Relaxed structures: InAs0.875P0.125/In0.8125Ga0.1875As0.125P0.875 on InP(001)

Each layer is strained to the substrate's lattice, and an alloy is one quasirandom cell.

A superlattice of the two layers (As25Ga5In43P23), relaxed in r2SCAN:
96
Lattice="8.3226 0 0 0 8.3226 0 0 0 36.0336" pbc="T T T"
In 4.228 4.19 0.797
In 8.255 4.231 0.83
In 4.178 8.295 0.775
In 8.308 8.253 0.761
As 2.087 4.194 2.314
As 2.078 8.292 2.323
P 6.233 4.175 2.366
As 6.248 8.316 2.357
In 2.071 2.085 3.865
In 6.251 2.123 3.875
In 2.089 6.239 3.926
In 6.235 6.206 3.892
As 4.158 2.086 5.443
As 0.003 2.088 5.468
As 4.17 6.238 5.483
As 8.315 6.236 5.469
In 4.164 0.011 7.032
In 4.158 4.151 7.042
In 8.321 8.317 7.042
In 0.004 4.168 7.052
As 2.086 4.172 8.623
As 6.238 4.171 8.616
As 2.087 8.311 8.62
As 6.237 8.312 8.614
In 2.078 2.083 10.178
In 6.245 2.079 10.166
In 2.12 6.238 10.223
In 6.204 6.242 10.211
As 4.168 2.091 11.735
As 8.316 2.08 11.749
P 4.168 6.23 11.742
As 8.318 6.241 11.756
In 4.165 8.285 13.242
In 8.32 0.005 13.327
In 4.194 4.198 13.286
In 8.284 4.156 13.329
As 2.088 4.148 14.843
P 6.228 4.162 14.823
As 2.116 0.011 14.856
As 6.207 0 14.863
In 6.206 2.141 16.375
In 2.094 6.237 16.396
In 6.224 6.182 16.364
In 2.116 2.085 16.451
As 8.294 2.054 17.947
As 8.313 6.261 17.915
As 4.165 6.143 17.975
As 4.191 2.178 18.054
In 0.024 4.174 19.457
Ga 4.14 4.2 19.46
In 4.19 8.284 19.481
In 8.28 8.299 19.546
P 2.189 4.178 20.818
As 6.144 4.27 20.91
P 2.105 8.315 20.928
P 6.201 8.205 21.048
In 2.173 2.119 22.32
In 6.162 2.078 22.364
In 2.116 6.212 22.363
Ga 6.197 6.241 22.416
P 8.228 6.236 23.702
As 0.017 2.08 23.778
P 4.246 6.15 23.822
P 4.156 2.18 23.909
Ga 4.18 4.183 25.219
In 8.306 4.217 25.245
In 4.172 8.306 25.235
In 8.308 8.261 25.266
P 2.192 4.182 26.574
P 6.131 4.168 26.605
P 2.098 8.31 26.699
P 6.221 8.319 26.731
In 2.124 2.12 28.113
In 6.201 2.124 28.134
In 2.127 6.209 28.118
In 6.194 6.201 28.137
P 0 2.09 29.545
P 0.007 6.225 29.519
P 4.164 2.176 29.679
P 4.151 6.146 29.651
In 0.025 4.172 31.004
Ga 4.136 4.185 31.001
In 4.17 8.299 31.04
In 8.309 8.302 31.001
P 2.189 4.171 32.368
As 6.142 4.258 32.449
P 6.246 8.212 32.522
P 2.072 8.318 32.462
In 2.147 2.111 33.864
In 6.191 2.051 33.882
In 2.098 6.216 33.895
Ga 6.224 6.265 33.909
P 4.267 6.242 35.293
P 8.217 6.216 35.253
As 0.008 2.106 35.358
P 4.166 2.082 35.397
